Relaxed crystal structures

Na2FeO3 (Fddd), relaxed in r2SCAN+U:
{"group": "Fddd", "origin": 2, "cell": {"a": 6.305, "b": 9.234, "c": 17.621}, "sites": [["Na", "16g", 0.125, 0.125, 0.0469], ["Na", "16g", 0.125, 0.125, 0.8828], ["Fe", "16g", 0.125, 0.125, 0.7103], ["O", "16e", 0.8173, 0.125, 0.125], ["O", "32h", 0.6595, 0.3669, 0.0292]]}

Fe7Ge4O16 (P2/m), relaxed in r2SCAN+U:
{"group": "P2/m", "cell": {"a": 5.937, "b": 5.929, "c": 8.326, "beta": 92.17}, "sites": [["Fe", "1a", 0, 0, 0], ["Fe", "1d", 0.5, 0, 0], ["Fe", "1f", 0, 0.5, 0.5], ["Fe", "4o", 0.279, 0.2583, 0.2659], ["Ge", "2m", 0.2255, 0, 0.6272], ["Ge", "2n", 0.2405, 0.5, 0.8795], ["O", "2m", 0.0131, 0, 0.2444], ["O", "2m", 0.4758, 0, 0.751], ["O", "2n", 0.0027, 0.5, 0.2533], ["O", "2n", 0.4911, 0.5, 0.779], ["O", "4o", 0.2288, 0.2438, 0.5081], ["O", "4o", 0.2354, 0.2489, 0.9992]]}

NaFe3Ge2O8 (Pmna), relaxed in r2SCAN+U:
{"group": "Pmna", "cell": {"a": 5.905, "b": 6.043, "c": 8.398}, "sites": [["Na", "2a", 0, 0, 0], ["Fe", "2d", 0, 0.5, 0], ["Fe", "4g", 0.25, 0.7673, 0.25], ["Ge", "4h", 0, 0.2633, 0.3787], ["O", "4h", 0, 0.0121, 0.2734], ["O", "4h", 0, 0.4972, 0.2453], ["O", "8i", 0.2545, 0.2745, -0.0005]]}
